Relaxed crystal structures

Ni3SbH (Pm-3m), relaxed in r2SCAN:
{"group": "Pm-3m", "cell": {"a": 3.745}, "sites": [["Ni", "3c", 0, 0.5, 0.5], ["Sb", "1a", 0, 0, 0], ["H", "1b", 0.5, 0.5, 0.5]]}

Pd3SnH (Pm-3m), relaxed in r2SCAN:
{"group": "Pm-3m", "cell": {"a": 4.057}, "sites": [["Pd", "3c", 0, 0.5, 0.5], ["Sn", "1a", 0, 0, 0], ["H", "1b", 0.5, 0.5, 0.5]]}

MgPt3H (Pm-3m), relaxed in PBE:
{"group": "Pm-3m", "cell": {"a": 4.03}, "sites": [["Pt", "3c", 0, 0.5, 0.5], ["Mg", "1a", 0, 0, 0], ["H", "1b", 0.5, 0.5, 0.5]]}

Pd3CdH (Pm-3m), relaxed in r2SCAN:
{"group": "Pm-3m", "cell": {"a": 4.037}, "sites": [["Pd", "3c", 0, 0.5, 0.5], ["Cd", "1a", 0, 0, 0], ["H", "1b", 0.5, 0.5, 0.5]]}

Pd3AgH (Pm-3m), relaxed in PBE:
{"group": "Pm-3m", "cell": {"a": 4.042}, "sites": [["Pd", "3c", 0, 0.5, 0.5], ["Ag", "1a", 0, 0, 0], ["H", "1b", 0.5, 0.5, 0.5]]}

NaPd3H (Pm-3m), relaxed in PBE:
{"group": "Pm-3m", "cell": {"a": 4.075}, "sites": [["Pd", "3c", 0, 0.5, 0.5], ["Na", "1a", 0, 0, 0], ["H", "1b", 0.5, 0.5, 0.5]]}

Pd3AgH (Pm-3m), relaxed in r2SCAN:
{"group": "Pm-3m", "cell": {"a": 4.008}, "sites": [["Pd", "3c", 0, 0.5, 0.5], ["Ag", "1a", 0, 0, 0], ["H", "1b", 0.5, 0.5, 0.5]]}

Pd3AuH (Pm-3m), relaxed in PBE:
{"group": "Pm-3m", "cell": {"a": 4.046}, "sites": [["Pd", "3c", 0, 0.5, 0.5], ["Au", "1a", 0, 0, 0], ["H", "1b", 0.5, 0.5, 0.5]]}
